Relaxed structures from a DFT study of Mn at the coincidence interface of Mo(110) with Si-terminated 3C-SiC(111)

They can include metastable forms and reference structures, such as a clean host or a free molecule. Learned potentials proposed many of the starting structures, and made any amorphous part.

A slab (C40MnMo69Si40, net moment 5.5 μB), relaxed in r2SCAN with the first 32 atoms held:
150
Lattice="-2.7286 7.7175 0 -10.9142 0 0 0 0 34.14" pbc="T T F"
Si -5.492 0.038 13.994
Si -0.035 0.038 13.994
Si -10.912 3.148 14.042
Si -5.455 3.148 14.042
Si -8.202 4.701 14.045
Si -2.745 4.701 14.045
Si -10.917 6.227 13.978
Si -5.46 6.227 13.978
Si -8.182 1.572 14.055
Si -2.725 1.572 14.055
C -7.278 0.025 14.513
C -1.821 0.025 14.513
C -10.006 4.699 14.537
C -4.549 4.699 14.537
C -12.711 6.24 14.628
C -7.254 6.24 14.628
C -7.26 3.145 14.731
C -1.803 3.145 14.731
C -10.028 1.592 14.758
C -4.571 1.592 14.758
Mo -12.339 5.031 16.548
Mo -6.882 5.031 16.548
Mo -11.343 2.441 16.65
Mo -8.581 2.448 16.601
Mo -5.886 2.441 16.65
Mo -3.124 2.448 16.601
Mo -13.046 7.61 16.584
Mo -10.358 7.602 16.65
Mo -7.589 7.61 16.584
Mo -4.901 7.602 16.65
Mo -9.587 5.02 16.657
Mo -4.13 5.02 16.657
Si -5.511 0.048 6.502
Si -0.054 0.048 6.502
Si -8.242 1.587 6.505
Si -2.785 1.587 6.505
Si -10.97 3.136 6.501
Si -5.512 3.136 6.501
Si -8.239 4.677 6.5
Si -2.782 4.677 6.5
Si -10.966 6.224 6.502
Si -5.509 6.224 6.502
C -7.318 0.047 7.099
C -1.861 0.047 7.099
C -10.051 1.594 7.099
C -4.594 1.594 7.099
C -7.324 3.131 7.096
C -1.867 3.131 7.096
C -10.049 4.68 7.095
C -4.592 4.68 7.095
C -12.776 6.221 7.094
C -7.318 6.221 7.094
Si -7.311 0.047 8.998
Si -1.854 0.047 8.998
Si -10.044 1.594 9.001
Si -4.587 1.594 9.001
Si -7.317 3.132 8.998
Si -1.86 3.132 8.998
Si -10.041 4.679 8.997
Si -4.584 4.679 8.997
Si -12.766 6.221 8.996
Si -7.309 6.221 8.996
C -9.122 0.054 9.605
C -3.665 0.053 9.605
C -6.401 1.59 9.619
C -0.944 1.59 9.62
C -9.128 3.137 9.62
C -3.671 3.137 9.62
C -11.852 4.671 9.606
C -6.395 4.671 9.606
C -9.117 6.221 9.611
C -3.66 6.221 9.612
Si -9.112 0.05 11.498
Si -3.655 0.05 11.498
Si -6.395 1.593 11.516
Si -0.937 1.593 11.516
Si -9.121 3.14 11.52
Si -3.664 3.14 11.52
Si -11.844 4.674 11.501
Si -6.387 4.674 11.5
Si -9.115 6.217 11.507
Si -3.658 6.217 11.507
C -10.913 0.052 12.111
C -5.456 0.052 12.111
C -8.213 1.604 12.143
C -2.756 1.604 12.143
C -10.937 3.124 12.139
C -5.48 3.124 12.139
C -8.185 4.675 12.132
C -2.728 4.674 12.132
C -10.934 6.219 12.082
C -5.477 6.219 12.082
Mo -9.496 1.159 18.832
Mo -6.762 1.177 18.792
Mo -4.042 1.16 18.837
Mo -1.303 1.176 18.791
Mo -10.444 3.724 18.786
Mo -7.709 3.744 18.819
Mo -4.988 3.726 18.785
Mo -2.251 3.746 18.821
Mo -11.348 6.299 18.825
Mo -8.592 6.312 18.837
Mo -5.894 6.298 18.827
Mo -3.133 6.313 18.839
Mo -8.606 2.447 21.03
Mo -3.145 2.448 21.016
Mo -11.336 2.451 21.032
Mo -5.877 2.453 21.039
Mo -12.232 5.014 21.045
Mo -6.786 5.023 21.034
Mo -13.157 7.594 21.028
Mo -7.704 7.6 21.041
Mo -9.513 5.034 21.053
Mo -4.057 5.026 21.051
Mo -10.425 7.584 21.057
Mo -4.969 7.59 21.065
Mo -4.966 3.731 23.245
Mo -6.791 1.147 23.279
Mo -9.519 1.164 23.273
Mo -4.073 1.156 23.271
Mo -1.332 1.161 23.256
Mo -10.423 3.743 23.275
Mo -7.699 3.734 23.274
Mo -2.236 3.744 23.274
Mo -11.336 6.319 23.277
Mo -8.609 6.301 23.285
Mo -5.888 6.306 23.256
Mo -3.141 6.304 23.261
Mo -11.322 2.446 25.491
Mo -8.611 2.445 25.483
Mo -5.893 2.442 25.488
Mo -3.158 2.461 25.5
Mo -12.227 5.032 25.526
Mo -9.536 5.03 25.516
Mo -6.815 5.015 25.483
Mo -4.085 5.049 25.513
Mo -13.131 7.576 25.512
Mo -10.412 7.594 25.521
Mo -7.679 7.574 25.549
Mo -4.97 7.602 25.477
Mo -1.356 1.091 27.598
Mo -9.612 1.226 27.605
Mo -6.813 1.296 27.563
Mo -4.048 1.28 27.581
Mo -10.413 3.6 27.565
Mo -7.593 3.693 27.587
Mo -4.953 3.744 27.605
Mo -2.254 3.73 27.573
Mo -3.137 6.244 27.573
Mn -5.912 6.347 27.736

A slab (C40MnMo70Si40, net moment 5 μB), relaxed in r2SCAN with the first 32 atoms held:
151
Lattice="-2.7286 7.7175 0 -10.9142 0 0 0 0 34.14" pbc="T T F"
Si -5.492 0.038 13.994
Si -0.035 0.038 13.994
Si -10.912 3.148 14.042
Si -5.455 3.148 14.042
Si -8.202 4.701 14.045
Si -2.745 4.701 14.045
Si -10.917 6.227 13.978
Si -5.46 6.227 13.978
Si -8.182 1.572 14.055
Si -2.725 1.572 14.055
C -7.278 0.025 14.513
C -1.821 0.025 14.513
C -10.006 4.699 14.537
C -4.549 4.699 14.537
C -12.711 6.24 14.628
C -7.254 6.24 14.628
C -7.26 3.145 14.731
C -1.803 3.145 14.731
C -10.028 1.592 14.758
C -4.571 1.592 14.758
Mo -12.339 5.031 16.548
Mo -6.882 5.031 16.548
Mo -11.343 2.441 16.65
Mo -8.581 2.448 16.601
Mo -5.886 2.441 16.65
Mo -3.124 2.448 16.601
Mo -13.046 7.61 16.584
Mo -10.358 7.602 16.65
Mo -7.589 7.61 16.584
Mo -4.901 7.602 16.65
Mo -9.587 5.02 16.657
Mo -4.13 5.02 16.657
Mn -10.05 1.582 4.703
Si -5.518 0.048 6.511
Si -0.041 0.088 6.49
Si -8.273 1.585 6.455
Si -2.771 1.589 6.492
Si -10.96 3.098 6.476
Si -5.521 3.135 6.509
Si -8.242 4.667 6.497
Si -2.783 4.676 6.523
Si -10.974 6.23 6.489
Si -5.504 6.229 6.501
C -1.856 0.05 7.096
C -7.323 0.05 7.088
C -4.589 1.594 7.085
C -7.328 3.123 7.089
C -1.862 3.135 7.091
C -10.057 4.674 7.071
C -4.595 4.679 7.094
C -12.787 6.23 7.079
C -7.319 6.218 7.082
C -10.049 1.595 7.214
Si -7.314 0.049 8.99
Si -1.851 0.051 8.998
Si -10.042 1.595 9.044
Si -4.586 1.595 8.995
Si -7.322 3.129 8.992
Si -1.855 3.133 8.997
Si -10.042 4.675 8.984
Si -4.585 4.679 8.999
Si -12.768 6.226 8.992
Si -7.31 6.22 8.99
C -9.118 0.047 9.622
C -3.666 0.053 9.6
C -6.401 1.59 9.614
C -0.95 1.591 9.638
C -9.126 3.145 9.635
C -3.67 3.137 9.616
C -11.852 4.674 9.599
C -6.397 4.67 9.602
C -9.119 6.22 9.602
C -3.661 6.222 9.61
Si -9.108 0.045 11.504
Si -3.656 0.05 11.495
Si -6.395 1.593 11.512
Si -0.943 1.593 11.523
Si -9.118 3.145 11.525
Si -3.664 3.139 11.518
Si -11.843 4.675 11.497
Si -6.387 4.675 11.498
Si -9.115 6.216 11.501
Si -3.657 6.218 11.506
C -10.913 0.052 12.115
C -5.457 0.052 12.109
C -8.212 1.605 12.146
C -2.76 1.604 12.148
C -10.937 3.124 12.142
C -5.48 3.124 12.138
C -8.183 4.678 12.136
C -2.728 4.674 12.13
C -10.931 6.216 12.086
C -5.477 6.22 12.081
Mo -9.496 1.161 18.833
Mo -6.761 1.18 18.796
Mo -4.041 1.16 18.834
Mo -1.302 1.178 18.792
Mo -10.441 3.726 18.786
Mo -7.706 3.747 18.821
Mo -4.986 3.728 18.783
Mo -2.248 3.746 18.822
Mo -11.346 6.3 18.824
Mo -8.592 6.314 18.837
Mo -5.892 6.3 18.827
Mo -3.131 6.313 18.839
Mo -11.333 2.453 21.038
Mo -8.604 2.452 21.036
Mo -5.872 2.452 21.038
Mo -3.147 2.452 21.014
Mo -12.229 5.017 21.046
Mo -6.782 5.024 21.03
Mo -13.149 7.595 21.026
Mo -7.702 7.602 21.042
Mo -9.512 5.037 21.053
Mo -4.053 5.03 21.052
Mo -10.423 7.586 21.06
Mo -4.967 7.594 21.059
Mo -9.514 1.167 23.275
Mo -6.785 1.151 23.275
Mo -4.064 1.158 23.276
Mo -1.327 1.169 23.25
Mo -7.693 3.738 23.274
Mo -4.963 3.735 23.255
Mo -2.228 3.748 23.274
Mo -10.419 3.753 23.279
Mo -11.331 6.321 23.286
Mo -8.603 6.301 23.288
Mo -5.882 6.314 23.255
Mo -3.138 6.308 23.256
Mo -5.891 2.447 25.495
Mo -11.315 2.46 25.495
Mo -8.602 2.452 25.472
Mo -3.145 2.452 25.511
Mo -12.245 5.037 25.541
Mo -9.523 5.031 25.524
Mo -6.796 5.031 25.505
Mo -4.064 5.029 25.479
Mo -13.138 7.592 25.504
Mo -10.412 7.593 25.524
Mo -7.69 7.586 25.541
Mo -4.956 7.594 25.48
Mo -1.292 1.123 27.631
Mo -9.6 1.229 27.612
Mo -4 1.187 27.569
Mo -6.816 1.298 27.572
Mo -10.392 3.606 27.569
Mo -7.603 3.675 27.613
Mo -2.291 3.719 27.569
Mo -5.001 3.781 27.63
Mo -5.764 6.291 27.634
Mo -3.256 6.333 27.633

A slab (C40MnMo69Si40, net moment 5.3 μB), relaxed in r2SCAN with the first 32 atoms held:
150
Lattice="-2.7286 7.7175 0 -10.9142 0 0 0 0 34.14" pbc="T T F"
Si -5.492 0.038 13.994
Si -0.035 0.038 13.994
Si -10.912 3.148 14.042
Si -5.455 3.148 14.042
Si -8.202 4.701 14.045
Si -2.745 4.701 14.045
Si -10.917 6.227 13.978
Si -5.46 6.227 13.978
Si -8.182 1.572 14.055
Si -2.725 1.572 14.055
C -7.278 0.025 14.513
C -1.821 0.025 14.513
C -10.006 4.699 14.537
C -4.549 4.699 14.537
C -12.711 6.24 14.628
C -7.254 6.24 14.628
C -7.26 3.145 14.731
C -1.803 3.145 14.731
C -10.028 1.592 14.758
C -4.571 1.592 14.758
Mo -12.339 5.031 16.548
Mo -6.882 5.031 16.548
Mo -11.343 2.441 16.65
Mo -8.581 2.448 16.601
Mo -5.886 2.441 16.65
Mo -3.124 2.448 16.601
Mo -13.046 7.61 16.584
Mo -10.358 7.602 16.65
Mo -7.589 7.61 16.584
Mo -4.901 7.602 16.65
Mo -9.587 5.02 16.657
Mo -4.13 5.02 16.657
Si -5.511 0.048 6.502
Si -0.054 0.048 6.502
Si -8.242 1.587 6.505
Si -2.785 1.587 6.505
Si -10.969 3.136 6.501
Si -5.512 3.136 6.501
Si -8.239 4.677 6.5
Si -2.782 4.677 6.5
Si -10.966 6.224 6.502
Si -5.509 6.224 6.502
C -7.318 0.047 7.099
C -1.861 0.047 7.098
C -10.051 1.593 7.099
C -4.594 1.593 7.099
C -7.324 3.131 7.096
C -1.867 3.131 7.096
C -10.049 4.68 7.095
C -4.592 4.68 7.095
C -12.776 6.221 7.094
C -7.318 6.221 7.094
Si -7.311 0.047 8.998
Si -1.854 0.047 8.998
Si -10.044 1.594 9.001
Si -4.587 1.594 9.001
Si -7.317 3.132 8.998
Si -1.86 3.132 8.998
Si -10.041 4.679 8.997
Si -4.584 4.679 8.997
Si -12.766 6.221 8.996
Si -7.309 6.221 8.996
C -9.122 0.053 9.605
C -3.665 0.053 9.605
C -6.401 1.59 9.619
C -0.944 1.59 9.619
C -9.128 3.137 9.62
C -3.671 3.137 9.62
C -11.852 4.671 9.606
C -6.395 4.671 9.606
C -9.117 6.221 9.611
C -3.66 6.221 9.611
Si -9.112 0.05 11.498
Si -3.655 0.05 11.498
Si -6.395 1.593 11.516
Si -0.937 1.593 11.516
Si -9.121 3.14 11.52
Si -3.664 3.14 11.52
Si -11.844 4.674 11.501
Si -6.387 4.674 11.5
Si -9.115 6.217 11.507
Si -3.658 6.217 11.507
C -10.913 0.052 12.111
C -5.456 0.052 12.111
C -8.213 1.604 12.144
C -2.756 1.604 12.143
C -10.937 3.124 12.139
C -5.48 3.124 12.139
C -8.185 4.675 12.132
C -2.728 4.674 12.132
C -10.934 6.219 12.082
C -5.477 6.219 12.082
Mo -9.496 1.16 18.832
Mo -6.762 1.179 18.796
Mo -4.042 1.16 18.833
Mo -1.303 1.176 18.791
Mo -10.442 3.723 18.787
Mo -7.707 3.746 18.822
Mo -4.988 3.728 18.783
Mo -2.25 3.744 18.823
Mo -11.345 6.298 18.821
Mo -8.593 6.312 18.839
Mo -5.892 6.3 18.824
Mo -3.131 6.313 18.838
Mo -11.331 2.45 21.04
Mo -8.603 2.451 21.04
Mo -5.872 2.45 21.036
Mo -3.146 2.451 21.012
Mo -12.23 5.017 21.045
Mo -6.784 5.021 21.035
Mo -13.15 7.59 21.021
Mo -7.701 7.6 21.044
Mo -9.513 5.036 21.053
Mo -4.058 5.027 21.052
Mo -10.427 7.589 21.064
Mo -4.968 7.595 21.055
Mo -1.328 1.162 23.247
Mo -4.962 3.735 23.248
Mo -6.791 1.15 23.277
Mo -9.514 1.169 23.284
Mo -4.069 1.158 23.279
Mo -7.689 3.739 23.271
Mo -2.231 3.746 23.268
Mo -10.419 3.752 23.277
Mo -11.332 6.318 23.288
Mo -8.61 6.3 23.279
Mo -5.879 6.309 23.256
Mo -3.138 6.313 23.258
Mo -3.148 2.441 25.497
Mo -11.339 2.462 25.496
Mo -8.606 2.451 25.478
Mo -5.919 2.461 25.526
Mo -12.246 5.041 25.518
Mo -9.51 5.013 25.527
Mo -4.056 5.021 25.484
Mo -6.792 5.057 25.477
Mo -13.133 7.59 25.518
Mo -10.394 7.584 25.533
Mo -7.704 7.585 25.522
Mo -4.952 7.589 25.488
Mo -6.724 1.224 27.543
Mo -1.324 1.12 27.626
Mo -4.006 1.166 27.573
Mo -9.529 1.288 27.561
Mo -10.513 3.641 27.554
Mo -4.955 3.749 27.601
Mo -2.291 3.701 27.571
Mo -5.781 6.263 27.607
Mo -3.243 6.324 27.617
Mn -7.716 3.788 27.703

A slab (C40MnMo69Si40, net moment 13.1 μB), relaxed in r2SCAN with the first 32 atoms held:
150
Lattice="-2.7286 7.7175 0 -10.9142 0 0 0 0 34.14" pbc="T T F"
Si -5.492 0.038 13.994
Si -0.035 0.038 13.994
Si -10.912 3.148 14.042
Si -5.455 3.148 14.042
Si -8.202 4.701 14.045
Si -2.745 4.701 14.045
Si -10.917 6.227 13.978
Si -5.46 6.227 13.978
Si -8.182 1.572 14.055
Si -2.725 1.572 14.055
C -7.278 0.025 14.513
C -1.821 0.025 14.513
C -10.006 4.699 14.537
C -4.549 4.699 14.537
C -12.711 6.24 14.628
C -7.254 6.24 14.628
C -7.26 3.145 14.731
C -1.803 3.145 14.731
C -10.028 1.592 14.758
C -4.571 1.592 14.758
Mo -12.339 5.031 16.548
Mo -6.882 5.031 16.548
Mo -11.343 2.441 16.65
Mo -8.581 2.448 16.601
Mo -5.886 2.441 16.65
Mo -3.124 2.448 16.601
Mo -13.046 7.61 16.584
Mo -10.358 7.602 16.65
Mo -7.589 7.61 16.584
Mo -4.901 7.602 16.65
Mo -9.587 5.02 16.657
Mo -4.13 5.02 16.657
Si -5.509 0.048 6.498
Si -0.052 0.048 6.498
Si -8.241 1.59 6.498
Si -2.784 1.591 6.498
Si -10.969 3.135 6.498
Si -5.512 3.135 6.498
Si -8.239 4.677 6.498
Si -2.781 4.677 6.498
Si -10.965 6.221 6.496
Si -5.508 6.221 6.496
C -7.32 0.047 7.096
C -1.863 0.047 7.096
C -10.052 1.593 7.099
C -4.595 1.593 7.099
C -7.324 3.133 7.098
C -1.867 3.133 7.098
C -10.049 4.678 7.096
C -4.592 4.678 7.096
C -12.777 6.221 7.095
C -7.319 6.221 7.095
Si -7.312 0.047 8.997
Si -1.855 0.047 8.997
Si -10.045 1.594 9.001
Si -4.588 1.594 9.001
Si -7.318 3.133 8.999
Si -1.86 3.133 8.999
Si -10.042 4.678 8.998
Si -4.584 4.678 8.998
Si -12.767 6.221 8.997
Si -7.31 6.221 8.997
C -9.122 0.053 9.605
C -3.665 0.053 9.605
C -6.402 1.59 9.618
C -0.945 1.59 9.618
C -9.129 3.137 9.62
C -3.671 3.137 9.62
C -11.853 4.672 9.606
C -6.396 4.672 9.606
C -9.118 6.221 9.61
C -3.661 6.221 9.61
Si -9.112 0.05 11.498
Si -3.655 0.05 11.498
Si -6.395 1.593 11.516
Si -0.938 1.593 11.516
Si -9.121 3.14 11.52
Si -3.664 3.14 11.52
Si -11.844 4.675 11.501
Si -6.387 4.675 11.501
Si -9.115 6.217 11.507
Si -3.658 6.217 11.507
C -10.914 0.053 12.11
C -5.457 0.052 12.11
C -8.213 1.604 12.143
C -2.756 1.604 12.142
C -10.937 3.124 12.138
C -5.48 3.124 12.138
C -8.185 4.675 12.131
C -2.728 4.674 12.13
C -10.934 6.219 12.081
C -5.477 6.219 12.081
Mo -9.5 1.159 18.834
Mo -6.764 1.177 18.794
Mo -4.044 1.16 18.834
Mo -1.306 1.176 18.794
Mo -10.443 3.723 18.785
Mo -7.709 3.746 18.822
Mo -4.99 3.724 18.781
Mo -2.25 3.744 18.82
Mo -11.351 6.296 18.821
Mo -8.595 6.311 18.839
Mo -5.897 6.3 18.823
Mo -3.136 6.31 18.838
Mo -11.341 2.45 21.036
Mo -8.608 2.449 21.035
Mo -5.878 2.452 21.044
Mo -3.156 2.451 21.018
Mo -12.236 5.013 21.042
Mo -6.782 5.016 21.032
Mo -4.056 5.034 21.044
Mo -13.149 7.597 21.029
Mo -7.708 7.599 21.039
Mo -9.521 5.034 21.054
Mo -10.426 7.588 21.064
Mo -4.973 7.59 21.057
Mo -1.332 1.167 23.247
Mo -6.799 1.141 23.276
Mo -9.53 1.166 23.268
Mo -4.07 1.151 23.274
Mo -10.423 3.747 23.284
Mo -7.706 3.734 23.272
Mo -4.975 3.727 23.265
Mo -2.237 3.746 23.269
Mo -11.343 6.323 23.286
Mo -8.602 6.301 23.275
Mo -5.892 6.312 23.255
Mo -3.146 6.299 23.259
Mo -8.575 2.439 25.51
Mo -3.138 2.443 25.512
Mo -11.333 2.464 25.488
Mo -5.881 2.476 25.464
Mo -12.263 5.034 25.546
Mo -9.531 5.028 25.506
Mo -6.823 5.043 25.498
Mo -4.072 5.03 25.479
Mo -13.149 7.599 25.514
Mo -10.429 7.561 25.473
Mo -4.965 7.583 25.474
Mo -7.727 7.611 25.555
Mo -1.312 1.133 27.638
Mo -9.651 1.248 27.607
Mo -3.949 1.171 27.568
Mo -10.403 3.614 27.57
Mo -5.048 3.733 27.589
Mo -2.295 3.719 27.571
Mo -7.7 3.776 27.556
Mo -5.777 6.278 27.629
Mo -3.269 6.32 27.623
Mn -6.765 1.229 27.669

A slab (C40MnMo69Si40, net moment 13.3 μB), relaxed in r2SCAN with the first 32 atoms held:
150
Lattice="-2.7286 7.7175 0 -10.9142 0 0 0 0 34.14" pbc="T T F"
Si -5.492 0.038 13.994
Si -0.035 0.038 13.994
Si -10.912 3.148 14.042
Si -5.455 3.148 14.042
Si -8.202 4.701 14.045
Si -2.745 4.701 14.045
Si -10.917 6.227 13.978
Si -5.46 6.227 13.978
Si -8.182 1.572 14.055
Si -2.725 1.572 14.055
C -7.278 0.025 14.513
C -1.821 0.025 14.513
C -10.006 4.699 14.537
C -4.549 4.699 14.537
C -12.711 6.24 14.628
C -7.254 6.24 14.628
C -7.26 3.145 14.731
C -1.803 3.145 14.731
C -10.028 1.592 14.758
C -4.571 1.592 14.758
Mo -12.339 5.031 16.548
Mo -6.882 5.031 16.548
Mo -11.343 2.441 16.65
Mo -8.581 2.448 16.601
Mo -5.886 2.441 16.65
Mo -3.124 2.448 16.601
Mo -13.046 7.61 16.584
Mo -10.358 7.602 16.65
Mo -7.589 7.61 16.584
Mo -4.901 7.602 16.65
Mo -9.587 5.02 16.657
Mo -4.13 5.02 16.657
Si -5.509 0.048 6.498
Si -0.052 0.048 6.498
Si -8.241 1.59 6.499
Si -2.784 1.59 6.499
Si -10.969 3.135 6.498
Si -5.512 3.135 6.498
Si -8.238 4.677 6.498
Si -2.781 4.677 6.498
Si -10.966 6.221 6.496
Si -5.508 6.221 6.496
C -7.32 0.047 7.096
C -1.863 0.047 7.096
C -10.052 1.593 7.099
C -4.595 1.593 7.099
C -7.323 3.133 7.098
C -1.866 3.133 7.098
C -10.049 4.678 7.096
C -4.592 4.678 7.096
C -12.776 6.222 7.095
C -7.319 6.221 7.095
Si -7.312 0.047 8.998
Si -1.855 0.047 8.998
Si -10.045 1.594 9.001
Si -4.588 1.594 9.001
Si -7.317 3.133 8.999
Si -1.86 3.133 9
Si -10.041 4.678 8.998
Si -4.584 4.678 8.998
Si -12.767 6.221 8.997
Si -7.31 6.221 8.997
C -9.122 0.053 9.605
C -3.665 0.053 9.605
C -6.401 1.59 9.618
C -0.944 1.59 9.618
C -9.128 3.137 9.62
C -3.671 3.137 9.62
C -11.853 4.672 9.606
C -6.395 4.672 9.606
C -9.118 6.221 9.61
C -3.661 6.221 9.61
Si -9.112 0.05 11.498
Si -3.654 0.05 11.498
Si -6.395 1.593 11.516
Si -0.938 1.593 11.516
Si -9.121 3.14 11.52
Si -3.664 3.139 11.52
Si -11.844 4.675 11.501
Si -6.387 4.675 11.501
Si -9.115 6.217 11.507
Si -3.658 6.217 11.507
C -10.913 0.052 12.11
C -5.456 0.052 12.11
C -8.213 1.604 12.143
C -2.756 1.604 12.143
C -10.937 3.124 12.138
C -5.48 3.124 12.138
C -8.185 4.675 12.131
C -2.728 4.674 12.131
C -10.934 6.219 12.081
C -5.477 6.219 12.081
Mo -9.496 1.159 18.832
Mo -6.762 1.177 18.792
Mo -4.041 1.16 18.837
Mo -1.303 1.176 18.791
Mo -10.443 3.725 18.786
Mo -7.708 3.745 18.819
Mo -4.988 3.726 18.785
Mo -2.25 3.746 18.821
Mo -11.347 6.299 18.825
Mo -8.592 6.312 18.837
Mo -5.893 6.298 18.827
Mo -3.133 6.313 18.84
Mo -8.605 2.448 21.031
Mo -3.144 2.448 21.017
Mo -11.335 2.452 21.033
Mo -5.875 2.453 21.04
Mo -12.231 5.014 21.046
Mo -6.784 5.023 21.034
Mo -13.156 7.594 21.029
Mo -7.703 7.6 21.042
Mo -9.512 5.034 21.053
Mo -4.056 5.027 21.052
Mo -10.424 7.584 21.057
Mo -4.968 7.59 21.066
Mo -4.965 3.732 23.246
Mo -6.789 1.147 23.28
Mo -9.517 1.165 23.274
Mo -4.071 1.156 23.272
Mo -1.331 1.161 23.257
Mo -10.422 3.743 23.276
Mo -7.697 3.734 23.275
Mo -2.234 3.744 23.275
Mo -11.334 6.32 23.278
Mo -8.607 6.302 23.285
Mo -5.886 6.307 23.257
Mo -3.139 6.305 23.262
Mo -11.319 2.446 25.492
Mo -8.609 2.446 25.485
Mo -5.891 2.443 25.489
Mo -3.156 2.462 25.502
Mo -12.225 5.033 25.528
Mo -9.534 5.03 25.518
Mo -6.812 5.015 25.485
Mo -4.083 5.05 25.514
Mo -13.129 7.577 25.513
Mo -10.41 7.595 25.522
Mo -7.677 7.575 25.55
Mo -4.968 7.602 25.478
Mo -1.354 1.092 27.599
Mo -9.609 1.227 27.606
Mo -6.81 1.296 27.564
Mo -4.046 1.281 27.583
Mo -10.409 3.601 27.567
Mo -7.59 3.694 27.59
Mo -4.952 3.746 27.607
Mo -2.251 3.731 27.575
Mo -3.136 6.244 27.575
Mn -5.91 6.347 27.737

A slab (C40MnMo70Si40, net moment 10.9 μB), relaxed in r2SCAN with the first 32 atoms held:
151
Lattice="-2.7286 7.7175 0 -10.9142 0 0 0 0 34.14" pbc="T T F"
Si -5.492 0.038 13.994
Si -0.035 0.038 13.994
Si -10.912 3.148 14.042
Si -5.455 3.148 14.042
Si -8.202 4.701 14.045
Si -2.745 4.701 14.045
Si -10.917 6.227 13.978
Si -5.46 6.227 13.978
Si -8.182 1.572 14.055
Si -2.725 1.572 14.055
C -7.278 0.025 14.513
C -1.821 0.025 14.513
C -10.006 4.699 14.537
C -4.549 4.699 14.537
C -12.711 6.24 14.628
C -7.254 6.24 14.628
C -7.26 3.145 14.731
C -1.803 3.145 14.731
C -10.028 1.592 14.758
C -4.571 1.592 14.758
Mo -12.339 5.031 16.548
Mo -6.882 5.031 16.548
Mo -11.343 2.441 16.65
Mo -8.581 2.448 16.601
Mo -5.886 2.441 16.65
Mo -3.124 2.448 16.601
Mo -13.046 7.61 16.584
Mo -10.358 7.602 16.65
Mo -7.589 7.61 16.584
Mo -4.901 7.602 16.65
Mo -9.587 5.02 16.657
Mo -4.13 5.02 16.657
Mn -10.04 1.593 4.692
Si -5.518 0.048 6.51
Si -0.036 0.092 6.476
Si -8.274 1.589 6.455
Si -2.785 1.592 6.497
Si -10.955 3.094 6.473
Si -5.521 3.136 6.509
Si -8.242 4.668 6.5
Si -2.779 4.678 6.512
Si -10.965 6.227 6.502
Si -5.509 6.226 6.507
C -7.324 0.053 7.09
C -1.858 0.051 7.082
C -4.597 1.594 7.094
C -7.328 3.126 7.091
C -1.862 3.132 7.085
C -10.058 4.671 7.074
C -4.593 4.679 7.092
C -12.783 6.232 7.076
C -7.322 6.219 7.087
C -10.047 1.595 7.217
Si -7.316 0.05 8.992
Si -1.85 0.051 8.991
Si -10.042 1.595 9.043
Si -4.589 1.594 9
Si -7.322 3.13 8.994
Si -1.855 3.131 8.993
Si -10.044 4.673 8.988
Si -4.585 4.679 8.999
Si -12.767 6.228 8.988
Si -7.312 6.22 8.995
C -9.118 0.047 9.622
C -3.664 0.053 9.599
C -6.402 1.59 9.617
C -0.951 1.591 9.635
C -9.125 3.145 9.637
C -3.67 3.137 9.616
C -11.854 4.674 9.598
C -6.396 4.671 9.603
C -9.121 6.22 9.604
C -3.661 6.222 9.605
Si -9.109 0.045 11.504
Si -3.655 0.05 11.495
Si -6.396 1.593 11.514
Si -0.943 1.593 11.521
Si -9.118 3.145 11.526
Si -3.664 3.14 11.518
Si -11.843 4.674 11.496
Si -6.387 4.675 11.499
Si -9.115 6.216 11.503
Si -3.657 6.219 11.504
C -10.914 0.052 12.114
C -5.457 0.052 12.109
C -8.213 1.605 12.146
C -2.76 1.604 12.147
C -10.938 3.124 12.141
C -5.48 3.124 12.138
C -8.183 4.678 12.136
C -2.728 4.675 12.129
C -10.932 6.216 12.086
C -5.476 6.22 12.081
Mo -9.496 1.16 18.832
Mo -6.761 1.178 18.795
Mo -4.041 1.159 18.833
Mo -1.302 1.176 18.792
Mo -10.442 3.724 18.786
Mo -7.706 3.745 18.82
Mo -4.986 3.726 18.782
Mo -2.249 3.745 18.821
Mo -11.346 6.298 18.823
Mo -8.592 6.312 18.836
Mo -5.893 6.299 18.827
Mo -3.131 6.312 18.839
Mo -11.334 2.45 21.037
Mo -8.604 2.449 21.035
Mo -5.872 2.45 21.037
Mo -3.147 2.449 21.013
Mo -12.229 5.014 21.045
Mo -6.782 5.021 21.029
Mo -13.149 7.592 21.025
Mo -7.703 7.599 21.041
Mo -9.512 5.034 21.052
Mo -4.053 5.027 21.051
Mo -10.423 7.584 21.059
Mo -4.968 7.591 21.058
Mo -1.327 1.165 23.249
Mo -6.786 1.147 23.274
Mo -9.514 1.164 23.274
Mo -4.065 1.154 23.275
Mo -10.419 3.75 23.278
Mo -7.693 3.734 23.273
Mo -4.963 3.731 23.253
Mo -2.228 3.744 23.273
Mo -11.331 6.317 23.284
Mo -8.604 6.297 23.286
Mo -5.882 6.31 23.253
Mo -3.139 6.304 23.255
Mo -8.603 2.448 25.47
Mo -5.891 2.443 25.493
Mo -3.145 2.448 25.509
Mo -11.316 2.455 25.493
Mo -12.245 5.032 25.54
Mo -9.524 5.026 25.522
Mo -6.797 5.026 25.503
Mo -4.064 5.024 25.477
Mo -13.139 7.587 25.503
Mo -10.412 7.588 25.522
Mo -7.691 7.581 25.539
Mo -4.957 7.589 25.478
Mo -1.293 1.118 27.629
Mo -9.6 1.224 27.609
Mo -4 1.182 27.567
Mo -6.818 1.294 27.57
Mo -10.393 3.602 27.566
Mo -7.603 3.67 27.612
Mo -2.292 3.714 27.567
Mo -5.002 3.776 27.628
Mo -5.764 6.286 27.632
Mo -3.257 6.328 27.631
